Relaxed point defects in Zr3Be4Si2 (P-3m1)

Each is one defect in a periodic cell, named by the atoms that it adds and removes. Nearby atoms may have rearranged, and its site needn't be the most stable one. Unless it was free, the lattice is the bulk crystal's, which may come from another functional.

One Zr vacancy (Be56Si28Zr41), relaxed in r2SCAN:
125
Lattice="-1.8865 -9.8025 0 -7.5459 6.535 0 -13.2054 16.3375 -20.7148" pbc="T T T"
Si -20.758 14.153 -19.061
Si -13.206 14.167 -19.06
Si -15.084 17.423 -19.061
Be -15.091 8.714 -19.002
Be -20.75 11.979 -19.004
Be -15.093 15.248 -19.007
Si -18.864 10.889 -18.928
Si -15.09 10.893 -18.928
Be -16.978 11.981 -18.871
Be -13.204 11.987 -18.88
Si -16.981 14.16 -18.928
Be -18.87 15.245 -18.88
Si -18.865 17.426 -18.89
Be -16.974 18.512 -18.881
Zr -15.092 6.535 -17.297
Zr -16.96 9.761 -17.207
Zr -13.22 9.758 -17.202
Zr -18.908 13.073 -17.207
Zr -15.065 13.105 -17.205
Zr -11.35 13.104 -17.202
Zr -16.932 16.345 -17.203
Be -13.22 5.454 -15.605
Be -18.866 8.715 -15.596
Be -15.092 8.696 -15.604
Be -11.315 8.713 -15.596
Be -16.978 11.98 -15.61
Be -13.206 11.976 -15.594
Be -15.076 15.257 -15.604
Be -16.963 7.616 -15.536
Be -13.221 7.614 -15.538
Be -18.869 10.893 -15.526
Be -15.092 10.887 -15.527
Be -11.319 10.893 -15.531
Be -16.977 14.162 -15.526
Be -13.207 14.178 -15.536
Zr -15.091 6.537 -13.888
Zr -11.324 6.536 -13.907
Zr -16.978 9.799 -13.906
Zr -13.21 9.795 -13.905
Zr -9.425 9.804 -13.905
Zr -15.09 13.075 -13.908
Zr -11.323 13.076 -13.905
Be -9.433 1.09 -12.168
Si -11.319 2.179 -12.152
Be -11.321 4.357 -12.178
Si -9.433 5.446 -12.152
Be -13.206 7.624 -12.169
Be -9.432 7.624 -12.18
Si -11.318 8.713 -12.151
Be -15.093 10.891 -12.18
Be -11.319 10.891 -12.179
Si -13.205 11.98 -12.152
Be -13.205 14.16 -12.17
Si -13.207 5.447 -12.143
Si -15.092 8.711 -12.143
Si -15.09 15.25 -12.143
Zr -13.203 3.265 -10.358
Zr -9.435 3.269 -10.357
Zr -15.089 6.537 -10.35
Zr -11.319 6.535 -10.357
Zr -7.549 6.533 -10.365
Zr -13.203 9.801 -10.358
Zr -9.435 9.805 -10.356
Si -7.548 -2.18 -8.572
Si -9.433 1.09 -8.562
Si -11.32 4.357 -8.564
Si -7.546 4.359 -8.572
Si -13.205 7.624 -8.563
Si -9.431 7.623 -8.572
Si -11.319 10.891 -8.563
Be -9.432 -1.09 -8.544
Be -11.319 2.179 -8.535
Be -7.545 2.179 -8.535
Be -13.206 5.446 -8.535
Be -9.432 5.446 -8.546
Be -11.317 8.713 -8.537
Be -13.205 11.98 -8.547
Zr -11.315 -0.006 -6.81
Zr -7.548 -0.005 -6.807
Zr -13.213 3.266 -6.81
Zr -9.428 3.275 -6.809
Zr -5.66 3.271 -6.809
Zr -11.314 6.534 -6.808
Zr -7.547 6.533 -6.827
Be -9.431 -1.108 -5.179
Be -5.661 -1.092 -5.189
Be -11.319 2.177 -5.184
Be -7.546 2.183 -5.187
Be -3.769 2.177 -5.188
Be -9.417 5.456 -5.177
Be -5.675 5.454 -5.179
Be -7.562 -2.187 -5.111
Be -9.432 1.093 -5.121
Be -5.66 1.09 -5.105
Be -11.323 4.357 -5.119
Be -7.546 4.374 -5.111
Be -3.772 4.354 -5.119
Be -9.418 7.615 -5.11
Zr -5.706 -3.275 -3.512
Zr -11.288 -0.034 -3.512
Zr -7.572 -0.035 -3.51
Zr -3.73 -0.003 -3.508
Zr -9.418 3.312 -3.512
Zr -5.678 3.309 -3.508
Zr -7.546 6.535 -3.418
Be -5.664 -5.442 -1.834
Si -3.773 -4.356 -1.825
Be -3.768 -2.175 -1.835
Si -5.657 -1.09 -1.787
Be -9.434 1.083 -1.834
Be -5.66 1.089 -1.843
Si -7.548 2.177 -1.787
Si -3.773 2.181 -1.787
Si -7.553 -4.353 -1.654
Be -7.545 -2.178 -1.708
Si -9.432 -1.097 -1.655
Si -1.88 -1.083 -1.654
Be -1.888 1.091 -1.71
Be -7.547 4.356 -1.712
Zr -3.807 -6.46 -0.001
Zr -5.577 -3.273 0
Zr -1.933 -3.337 0
Zr -3.855 0.005 0
Zr -7.5 0.069 0
Zr -5.626 3.192 0.001

One Be vacancy (Be55Si28Zr42, net moment 0.5 μB), relaxed in r2SCAN:
125
Lattice="-1.8865 -9.8025 0 -7.5459 6.535 0 -13.2054 16.3375 -20.7148" pbc="T T T"
Zr -16.996 9.812 -20.711
Zr -18.867 13.068 -20.705
Zr -15.089 13.07 -20.705
Zr -20.735 16.349 -20.711
Zr -16.98 16.34 -20.705
Zr -20.75 22.851 -20.712
Si -15.092 10.822 -18.941
Si -18.867 10.89 -18.931
Be -20.748 11.998 -18.903
Be -16.963 11.975 -18.902
Be -13.221 11.975 -18.903
Si -20.813 14.195 -18.941
Si -16.978 14.159 -18.936
Si -13.204 14.158 -18.931
Be -18.878 15.238 -18.903
Be -15.093 15.264 -18.903
Si -18.865 17.428 -18.931
Si -15.032 17.462 -18.94
Be -16.965 18.504 -18.903
Zr -15.09 6.536 -17.186
Zr -16.978 9.8 -17.185
Zr -13.206 9.802 -17.186
Zr -18.867 13.072 -17.199
Zr -15.093 13.066 -17.198
Zr -11.318 13.069 -17.188
Zr -16.974 16.338 -17.198
Be -13.209 5.449 -15.578
Be -18.86 8.714 -15.579
Be -15.091 8.713 -15.607
Be -11.32 8.715 -15.586
Be -16.979 11.978 -15.586
Be -13.206 11.975 -15.577
Be -15.088 15.248 -15.586
Be -16.968 7.63 -15.525
Be -13.216 7.632 -15.525
Be -18.871 10.896 -15.497
Be -15.094 10.88 -15.523
Be -11.314 10.895 -15.496
Be -16.979 14.16 -15.511
Be -13.206 14.153 -15.496
Zr -15.094 6.538 -13.888
Zr -11.323 6.541 -13.894
Zr -16.977 9.803 -13.888
Zr -13.207 9.8 -13.888
Zr -9.427 9.803 -13.894
Zr -15.095 13.066 -13.895
Zr -11.319 13.071 -13.893
Be -9.433 1.089 -12.17
Be -11.319 4.358 -12.174
Be -13.206 7.624 -12.17
Be -9.433 7.624 -12.175
Be -15.092 10.891 -12.17
Be -11.319 10.891 -12.174
Be -13.207 14.159 -12.175
Si -11.318 2.178 -12.142
Si -13.205 5.447 -12.142
Si -9.432 5.446 -12.143
Si -15.092 8.713 -12.139
Si -11.318 8.713 -12.142
Si -13.206 11.98 -12.142
Si -15.092 15.248 -12.142
Zr -13.206 3.267 -10.36
Zr -9.434 3.268 -10.358
Zr -15.091 6.533 -10.358
Zr -11.319 6.535 -10.359
Zr -7.546 6.535 -10.36
Zr -13.204 9.804 -10.357
Zr -9.432 9.802 -10.36
Si -7.546 -2.179 -8.575
Si -9.433 1.089 -8.574
Si -11.319 4.357 -8.574
Si -7.546 4.357 -8.574
Si -13.205 7.624 -8.574
Si -9.432 7.624 -8.576
Si -11.318 10.892 -8.575
Be -9.432 -1.09 -8.548
Be -11.318 2.179 -8.546
Be -7.545 2.178 -8.545
Be -13.205 5.445 -8.546
Be -9.432 5.446 -8.547
Be -11.318 8.713 -8.547
Be -13.205 11.98 -8.547
Zr -11.319 -0.001 -6.825
Zr -7.545 -0.001 -6.825
Zr -13.205 3.266 -6.825
Zr -9.432 3.267 -6.825
Zr -5.658 3.267 -6.825
Zr -11.317 6.534 -6.824
Zr -7.545 6.533 -6.826
Be -9.432 -1.09 -5.203
Be -5.66 -1.089 -5.205
Be -11.318 2.177 -5.205
Be -7.545 2.177 -5.205
Be -3.772 2.179 -5.205
Be -9.432 5.446 -5.204
Be -5.659 5.446 -5.204
Be -7.548 -2.176 -5.139
Be -9.434 1.087 -5.139
Be -5.66 1.089 -5.142
Be -11.32 4.357 -5.142
Be -7.547 4.358 -5.141
Be -3.773 4.358 -5.142
Be -9.43 7.625 -5.139
Zr -5.661 -3.265 -3.526
Zr -11.31 -0.004 -3.521
Zr -7.557 -0.005 -3.521
Zr -3.772 0.002 -3.526
Zr -9.433 3.267 -3.527
Zr -5.66 3.269 -3.529
Zr -7.548 6.548 -3.521
Be -5.663 -5.444 -1.817
Si -7.548 -4.355 -1.779
Si -3.774 -4.356 -1.772
Be -7.548 -2.177 -1.804
Be -3.774 -2.178 -1.808
Si -5.659 -1.088 -1.772
Si -1.886 -1.09 -1.773
Be -9.434 1.088 -1.805
Be -5.657 1.091 -1.818
Be -1.885 1.089 -1.805
Si -7.546 2.176 -1.779
Si -3.771 2.179 -1.777
Be -7.546 4.353 -1.819
Si -9.433 -1.089 -1.733
Zr -5.66 3.268 0.001

One Si vacancy (Be56Si27Zr42, net moment 0.5 μB), relaxed in r2SCAN:
125
Lattice="-1.8865 -9.8025 0 -7.5459 6.535 0 -13.2054 16.3375 -20.7148" pbc="T T T"
Zr -18.865 13.07 -20.712
Zr -15.092 13.07 -20.712
Zr -16.978 16.337 -20.711
Be -15.092 8.713 -18.905
Si -18.864 10.893 -18.927
Si -15.092 10.889 -18.929
Be -20.752 11.981 -18.902
Be -16.977 11.981 -18.903
Be -13.205 11.98 -18.903
Si -20.754 14.16 -18.929
Si -16.978 14.159 -18.926
Si -13.208 14.159 -18.926
Be -18.865 15.247 -18.902
Be -15.092 15.249 -18.903
Si -18.864 17.425 -18.927
Si -15.09 17.428 -18.929
Be -16.978 18.516 -18.903
Zr -15.094 6.536 -17.177
Zr -16.975 9.802 -17.178
Zr -13.206 9.799 -17.178
Zr -18.874 13.076 -17.178
Zr -15.092 13.057 -17.177
Zr -11.319 13.07 -17.18
Zr -16.966 16.342 -17.177
Be -13.206 5.447 -15.558
Be -18.862 8.712 -15.561
Be -11.319 8.716 -15.556
Be -16.98 11.978 -15.557
Be -13.206 11.978 -15.56
Be -15.088 15.247 -15.555
Be -16.969 7.63 -15.451
Be -13.216 7.632 -15.453
Be -15.092 8.714 -15.509
Be -18.873 10.895 -15.506
Be -15.093 10.881 -15.452
Be -11.312 10.898 -15.505
Be -16.979 14.16 -15.498
Be -13.204 14.151 -15.505
Zr -15.092 6.532 -13.892
Zr -11.31 6.534 -13.874
Zr -16.986 9.808 -13.892
Zr -13.199 9.806 -13.893
Zr -9.439 9.797 -13.874
Zr -15.096 13.079 -13.873
Zr -11.319 13.07 -13.873
Be -11.326 4.357 -12.172
Be -9.433 7.625 -12.165
Be -16.928 7.652 -12.175
Be -13.256 7.657 -12.17
Be -15.094 10.834 -12.179
Be -11.316 10.897 -12.17
Be -13.203 14.153 -12.173
Si -11.297 2.17 -12.138
Si -9.416 5.433 -12.136
Si -13.209 5.47 -12.139
Si -11.339 8.707 -12.135
Si -13.223 11.966 -12.138
Si -15.088 15.268 -12.136
Zr -13.206 3.268 -10.37
Zr -9.457 3.282 -10.363
Zr -15.091 6.507 -10.364
Zr -11.313 6.53 -10.368
Zr -7.543 6.541 -10.368
Zr -13.178 9.816 -10.363
Zr -9.441 9.801 -10.368
Si -7.546 -2.178 -8.579
Be -9.431 -1.086 -8.561
Si -9.423 1.094 -8.606
Be -11.315 2.178 -8.561
Be -7.545 2.178 -8.632
Si -7.546 4.345 -8.604
Si -11.319 4.357 -8.58
Be -13.207 5.448 -8.562
Be -9.43 5.443 -8.559
Si -13.214 7.629 -8.604
Si -9.432 7.624 -8.583
Be -11.321 8.713 -8.56
Si -11.319 10.892 -8.579
Be -13.207 11.977 -8.561
Zr -11.313 0.002 -6.833
Zr -7.544 0.013 -6.838
Zr -13.206 3.267 -6.835
Zr -9.42 3.259 -6.838
Zr -5.672 3.26 -6.838
Zr -11.322 6.537 -6.833
Zr -7.545 6.53 -6.834
Be -7.547 -2.179 -5.154
Be -9.431 -1.088 -5.219
Be -5.66 -1.089 -5.22
Be -9.43 1.09 -5.156
Be -5.661 1.091 -5.158
Be -11.317 2.178 -5.221
Be -7.546 2.177 -5.214
Be -3.774 2.178 -5.22
Be -11.32 4.358 -5.154
Be -7.547 4.355 -5.159
Be -3.772 4.357 -5.153
Be -9.431 5.444 -5.221
Be -5.66 5.444 -5.221
Be -9.433 7.625 -5.156
Zr -5.66 -3.267 -3.533
Zr -11.319 0.001 -3.534
Zr -7.545 -0.001 -3.534
Zr -3.773 0.001 -3.534
Zr -9.435 3.268 -3.533
Zr -5.659 3.271 -3.534
Zr -7.547 6.535 -3.534
Be -5.66 -5.446 -1.809
Si -7.546 -4.356 -1.783
Si -3.773 -4.356 -1.784
Be -7.546 -2.178 -1.811
Be -3.773 -2.178 -1.808
Si -9.433 -1.089 -1.784
Si -5.658 -1.09 -1.783
Si -1.887 -1.089 -1.784
Be -9.433 1.089 -1.808
Be -5.659 1.089 -1.81
Be -1.887 1.089 -1.81
Si -7.546 2.179 -1.785
Si -3.773 2.178 -1.783
Be -7.546 4.357 -1.809
Zr -3.774 -6.534 0.001
Zr -7.545 0.002 0
Zr 0 -0.003 0
Zr -5.66 3.268 0.002
